Relaxed surfaces of VMo4Si3 (I4/mcm)

Miller indices refer to the conventional cell with roughly a = 9.6 Å, c = 4.8 Å. A slab's termination, or an adsorbate's site, needn't be the most stable one. Unless it was free, the lattice is the bulk crystal's, which may come from another functional.

A (110) slab (32 Mo, 24 Si and 8 V atoms), relaxed in RPBE:
64
Lattice="7.2745 0 0 -3.2461 9.1607 0 0 0 28.2936" pbc="T T F"
Si -0.368 1.137 7.333
Si -2.78 8.006 7.338
Si 3.259 1.125 8.332
Si 1.574 5.733 8.318
Mo 1.089 2.962 8.43
Mo -0.475 7.579 8.435
Mo 2.105 8.466 8.404
Mo 3.512 3.825 8.536
Mo 5.485 1.982 9.342
Mo 3.875 6.481 9.328
Mo 1.011 0.357 9.388
Mo -0.633 4.943 9.429
V 3.641 0.004 10.694
V 2.826 2.284 10.706
Si 4.551 4.184 10.74
V 2.02 4.594 10.7
V 1.223 6.868 10.691
Si -1.329 7.254 10.733
Si 2.935 8.777 10.719
Si 0.297 2.693 10.751
Mo 5.493 1.949 12.05
Mo 3.875 6.524 12.047
Mo 0.965 0.34 12.086
Mo -0.655 4.926 12.053
Si 3.231 1.143 12.95
Si 1.61 5.728 12.95
Mo 1.144 2.985 13.146
Mo 3.69 3.887 13.129
Mo -0.465 7.566 13.123
Mo 2.067 8.466 13.12
Si 6.866 1.146 14.15
Si 6.056 3.431 14.148
Si -2.027 5.73 14.145
Si -2.838 8.015 14.144
Mo 2.884 6.175 15.147
Mo 1.961 0.695 15.173
Mo 4.493 1.594 15.171
Mo 0.339 5.274 15.164
Si 2.418 3.433 15.343
Si 0.797 8.018 15.343
Mo 0.153 2.637 16.247
Mo 4.683 4.234 16.241
Mo -1.464 7.212 16.244
Mo 3.063 8.82 16.207
Si 3.732 6.468 17.542
Si 1.094 0.383 17.574
Si 5.358 1.906 17.56
V 2.806 2.293 17.603
V 2.008 4.567 17.594
Si -0.522 4.976 17.553
V 1.203 6.877 17.587
V 0.387 9.157 17.6
Mo 4.661 4.218 18.864
Mo 3.018 8.804 18.906
Mo 0.154 2.679 18.965
Mo -1.457 7.179 18.952
Mo 0.516 5.336 19.757
Mo 1.923 0.695 19.889
Mo 4.503 1.582 19.858
Mo 2.939 6.199 19.863
Si 2.454 3.427 19.975
Si 0.769 8.036 19.962
Si 6.809 1.155 20.955
Si 4.396 8.023 20.961

A (110) slab with Cl added as an adsorbate (1 Cl, 32 Mo, 24 Si and 8 V atoms), relaxed in RPBE with the first 34 atoms held:
65
Lattice="7.2745 0 0 -3.2461 9.1607 0 0 0 28.2936" pbc="T T F"
Si -0.368 1.137 6.083
Si -2.78 8.006 6.088
Si 3.259 1.125 7.082
Si 1.574 5.733 7.068
Mo 1.089 2.962 7.18
Mo -0.475 7.579 7.185
Mo 2.105 8.466 7.154
Mo 3.512 3.825 7.286
Mo 1.011 0.357 8.138
Mo 5.485 1.982 8.092
Mo 3.875 6.481 8.078
Mo -0.633 4.943 8.179
V 3.641 0.004 9.444
V 1.223 6.868 9.441
V 2.826 2.284 9.456
Si 0.297 2.693 9.501
Si 4.551 4.184 9.49
V 2.02 4.594 9.45
Si -1.329 7.254 9.483
Si 2.935 8.777 9.469
Mo 0.965 0.34 10.836
Mo 5.493 1.949 10.8
Mo -0.655 4.926 10.803
Mo 3.875 6.524 10.797
Si 3.231 1.143 11.7
Si 1.61 5.728 11.7
Mo 1.144 2.985 11.896
Mo 3.69 3.887 11.879
Mo -0.465 7.566 11.873
Mo 2.067 8.466 11.87
Si 6.866 1.146 12.9
Si 6.056 3.431 12.898
Si -2.027 5.73 12.895
Si -2.838 8.015 12.894
Mo 1.964 0.695 13.914
Mo 4.492 1.595 13.913
Mo 0.34 5.277 13.911
Mo 2.886 6.171 13.904
Si 2.413 3.448 14.087
Si 0.801 8 14.087
Mo 0.153 2.641 14.995
Mo 4.685 4.235 15.001
Mo -1.466 7.209 14.991
Mo 3.058 8.822 14.959
V 3.628 0.002 16.303
Si 1.085 0.379 16.313
Si 5.359 1.907 16.308
V 2.807 2.285 16.306
Si -0.51 4.98 16.312
Si 3.737 6.476 16.312
V 2.01 4.581 16.356
V 1.208 6.864 16.35
Mo 4.651 4.26 17.632
Mo 0.146 2.708 17.735
Mo -1.445 7.149 17.74
Mo 3.029 8.774 17.67
Mo 1.915 0.697 18.612
Mo 4.522 1.583 18.597
Si 2.485 3.33 18.636
Mo 0.485 5.318 18.618
Si 0.736 8.129 18.614
Mo 2.936 6.182 18.709
Si 6.812 1.15 19.703
Si 4.418 8.039 19.722
Cl 1.581 5.698 20.826

A (110) slab with Cl added as an adsorbate (1 Cl, 32 Mo, 24 Si and 8 V atoms), relaxed in RPBE with the first 34 atoms held:
65
Lattice="7.2745 0 0 -3.2461 9.1607 0 0 0 28.2936" pbc="T T F"
Si -0.368 1.137 6.083
Si -2.78 8.006 6.088
Si 3.259 1.125 7.082
Si 1.574 5.733 7.068
Mo 1.089 2.962 7.18
Mo -0.475 7.579 7.185
Mo 2.105 8.466 7.154
Mo 3.512 3.825 7.286
Mo 1.011 0.357 8.138
Mo 5.485 1.982 8.092
Mo 3.875 6.481 8.078
Mo -0.633 4.943 8.179
V 3.641 0.004 9.444
V 1.223 6.868 9.441
V 2.826 2.284 9.456
Si 0.297 2.693 9.501
Si 4.551 4.184 9.49
V 2.02 4.594 9.45
Si -1.329 7.254 9.483
Si 2.935 8.777 9.469
Mo 0.965 0.34 10.836
Mo 5.493 1.949 10.8
Mo -0.655 4.926 10.803
Mo 3.875 6.524 10.797
Si 3.231 1.143 11.7
Si 1.61 5.728 11.7
Mo 1.144 2.985 11.896
Mo 3.69 3.887 11.879
Mo -0.465 7.566 11.873
Mo 2.067 8.466 11.87
Si 6.866 1.146 12.9
Si 6.056 3.431 12.898
Si -2.027 5.73 12.895
Si -2.838 8.015 12.894
Mo 1.96 0.696 13.919
Mo 4.494 1.599 13.917
Mo 0.337 5.274 13.917
Mo 2.889 6.169 13.918
Si 2.424 3.434 14.084
Si 0.802 8.018 14.081
Mo 0.162 2.64 14.995
Mo 4.697 4.239 15.014
Mo -1.453 7.213 14.984
Mo 3.069 8.824 14.952
V 3.638 0 16.326
Si 1.101 0.386 16.32
Si 5.363 1.912 16.306
V 2.816 2.295 16.331
V 2.033 4.573 16.324
Si -0.469 4.995 16.344
Si 3.761 6.477 16.302
V 1.221 6.889 16.319
Mo 4.671 4.232 17.62
Mo 3.007 8.802 17.636
Mo 0.16 2.705 17.71
Mo -1.429 7.166 17.71
Mo 1.928 0.69 18.627
Mo 4.501 1.57 18.596
Mo 2.832 6.195 18.571
Si 2.47 3.411 18.667
Mo 0.386 5.303 18.742
Si 0.772 8.058 18.667
Si 6.82 1.133 19.677
Si 4.382 7.99 19.674
Cl -0.114 5.114 20.985
